Relaxed crystal structures

NaScTe2 (P-3m1), relaxed in r2SCAN+rVV10:
{"group": "P-3m1", "cell": {"a": 4.193, "c": 7.502}, "sites": [["Na", "1b", 0, 0, 0.5], ["Sc", "1a", 0, 0, 0], ["Te", "2d", "1/3", "2/3", 0.2222]]}

NaScTe2 (P63/mmc), relaxed in r2SCAN+rVV10:
{"group": "P6_3/mmc", "cell": {"a": 4.196, "c": 15.182}, "sites": [["Na", "2d", "1/3", "2/3", 0.75], ["Sc", "2a", 0, 0, 0], ["Te", "4f", "1/3", "2/3", 0.1091]]}

K2CaY2Te5 (R3m), relaxed in r2SCAN+rVV10:
{"group": "R3m", "cell": {"a": 4.489, "c": 59.601}, "sites": [["Ca", "3a", 0, 0, 0], ["Y", "3a", 0, 0, 0.3992], ["Y", "3a", 0, 0, 0.2013], ["K", "3a", 0, 0, 0.8011], ["K", "3a", 0, 0, 0.6031], ["Te", "3a", 0, 0, 0.7032], ["Te", "3a", 0, 0, 0.094], ["Te", "3a", 0, 0, 0.5054], ["Te", "3a", 0, 0, 0.896], ["Te", "3a", 0, 0, 0.3076]]}

K3CaY3Te7 (R3m), relaxed in r2SCAN+rVV10:
{"group": "R3m", "cell": {"a": 4.483, "c": 83.893}, "sites": [["Ca", "3a", 0, 0, 0], ["Y", "3a", 0, 0, 0.7136], ["Y", "3a", 0, 0, 0.1432], ["Y", "3a", 0, 0, 0.5728], ["K", "3a", 0, 0, 0.4288], ["K", "3a", 0, 0, 0.8584], ["K", "3a", 0, 0, 0.288], ["Te", "3a", 0, 0, 0.3595], ["Te", "3a", 0, 0, 0.067], ["Te", "3a", 0, 0, 0.7892], ["Te", "3a", 0, 0, 0.4966], ["Te", "3a", 0, 0, 0.2188], ["Te", "3a", 0, 0, 0.9262], ["Te", "3a", 0, 0, 0.6485]]}

Rb3CaY3Te7 (R3m), relaxed in r2SCAN+rVV10:
{"group": "R3m", "cell": {"a": 4.504, "c": 86.903}, "sites": [["Ca", "3a", 0, 0, 0], ["Y", "3a", 0, 0, 0.7118], ["Y", "3a", 0, 0, 0.142], ["Y", "3a", 0, 0, 0.5721], ["Rb", "3a", 0, 0, 0.4273], ["Rb", "3a", 0, 0, 0.8574], ["Rb", "3a", 0, 0, 0.2876], ["Te", "3a", 0, 0, 0.3586], ["Te", "3a", 0, 0, 0.0644], ["Te", "3a", 0, 0, 0.7889], ["Te", "3a", 0, 0, 0.4946], ["Te", "3a", 0, 0, 0.219], ["Te", "3a", 0, 0, 0.9248], ["Te", "3a", 0, 0, 0.6493]]}

Na3CaY3Te7 (R3m), relaxed in r2SCAN+rVV10:
{"group": "R3m", "cell": {"a": 4.425, "c": 77.862}, "sites": [["Ca", "3a", 0, 0, 0], ["Y", "3a", 0, 0, 0.7176], ["Y", "3a", 0, 0, 0.1459], ["Y", "3a", 0, 0, 0.5742], ["Na", "3a", 0, 0, 0.4325], ["Na", "3a", 0, 0, 0.8608], ["Na", "3a", 0, 0, 0.2893], ["Te", "3a", 0, 0, 0.3615], ["Te", "3a", 0, 0, 0.0729], ["Te", "3a", 0, 0, 0.7898], ["Te", "3a", 0, 0, 0.5012], ["Te", "3a", 0, 0, 0.2182], ["Te", "3a", 0, 0, 0.9295], ["Te", "3a", 0, 0, 0.6465]]}

NaScTe2 (R-3m), relaxed in r2SCAN+rVV10:
{"group": "R-3m", "cell": {"a": 4.201, "c": 44.731}, "sites": [["Na", "6c", 0, 0, 0.0839], ["Sc", "3a", 0, 0, 0], ["Sc", "3b", 0, 0, 0.5], ["Te", "6c", 0, 0, 0.3706], ["Te", "6c", 0, 0, 0.7963]]}

NaMgScTe3 (R3m), relaxed in r2SCAN:
{"group": "R3m", "cell": {"a": 4.328, "c": 33.857}, "sites": [["Sc", "3a", 0, 0, 0], ["Mg", "3a", 0, 0, 0.4622], ["Na", "3a", 0, 0, 0.2247], ["Te", "3a", 0, 0, 0.38], ["Te", "3a", 0, 0, 0.8304], ["Te", "3a", 0, 0, 0.619]]}

NaMgScTe3 (R3m), relaxed in r2SCAN+rVV10:
{"group": "R3m", "cell": {"a": 4.225, "c": 32.734}, "sites": [["Mg", "3a", 0, 0, 0], ["Sc", "3a", 0, 0, 0.1154], ["Na", "3a", 0, 0, 0.8969], ["Te", "3a", 0, 0, 0.73], ["Te", "3a", 0, 0, 0.4979], ["Te", "3a", 0, 0, 0.2916]]}

Na2MgSc2Te5 (P3m1), relaxed in r2SCAN:
{"group": "P3m1", "cell": {"a": 4.249, "c": 18.418}, "sites": [["Mg", "1a", 0, 0, 0], ["Sc", "1a", 0, 0, 0.208], ["Sc", "1c", "2/3", "1/3", 0.6141], ["Na", "1a", 0, 0, 0.4148], ["Na", "1b", "1/3", "2/3", 0.819], ["Te", "1b", "1/3", "2/3", 0.1165], ["Te", "1c", "2/3", "1/3", 0.2966], ["Te", "1b", "1/3", "2/3", 0.5238], ["Te", "1a", 0, 0, 0.7024], ["Te", "1c", "2/3", "1/3", 0.9289]]}

Na2MgSc2Te5 (P3m1), relaxed in r2SCAN+rVV10:
{"group": "P3m1", "cell": {"a": 4.227, "c": 18.265}, "sites": [["Mg", "1a", 0, 0, 0], ["Sc", "1a", 0, 0, 0.2081], ["Sc", "1c", "2/3", "1/3", 0.614], ["Na", "1a", 0, 0, 0.4146], ["Na", "1b", "1/3", "2/3", 0.8187], ["Te", "1b", "1/3", "2/3", 0.1158], ["Te", "1c", "2/3", "1/3", 0.2975], ["Te", "1b", "1/3", "2/3", 0.5229], ["Te", "1a", 0, 0, 0.7031], ["Te", "1c", "2/3", "1/3", 0.9279]]}

Na2MgSc2Te5 (P3m1), relaxed in r2SCAN+rVV10:
{"group": "P3m1", "cell": {"a": 4.269, "c": 18.611}, "sites": [["Sc", "1a", 0, 0, 0], ["Sc", "1c", "2/3", "1/3", 0.6064], ["Mg", "1b", "1/3", "2/3", 0.2345], ["Na", "1a", 0, 0, 0.4092], ["Na", "1b", "1/3", "2/3", 0.803], ["Te", "1b", "1/3", "2/3", 0.0857], ["Te", "1c", "2/3", "1/3", 0.2993], ["Te", "1b", "1/3", "2/3", 0.5189], ["Te", "1a", 0, 0, 0.694], ["Te", "1c", "2/3", "1/3", 0.9125]]}

Na2MgSc2Te5 (C2/m), relaxed in r2SCAN+rVV10:
{"group": "C2/m", "cell": {"a": 36.576, "b": 4.217, "c": 8.741, "beta": 124.11}, "sites": [["Mg", "2a", 0, 0, 0], ["Mg", "2c", 0, 0, 0.5], ["Sc", "4i", 0.5988, 0, -0.0111], ["Sc", "4i", 0.1991, 0, -0.0067], ["Na", "4i", 0.6007, 0, 0.4875], ["Na", "4i", 0.1991, 0, 0.4934], ["Te", "4i", 0.4978, 0, 0.2544], ["Te", "4i", 0.0948, 0, 0.2101], ["Te", "4i", 0.8987, 0, 0.2416], ["Te", "4i", 0.6959, 0, 0.2178], ["Te", "4i", 0.2961, 0, 0.2276]]}
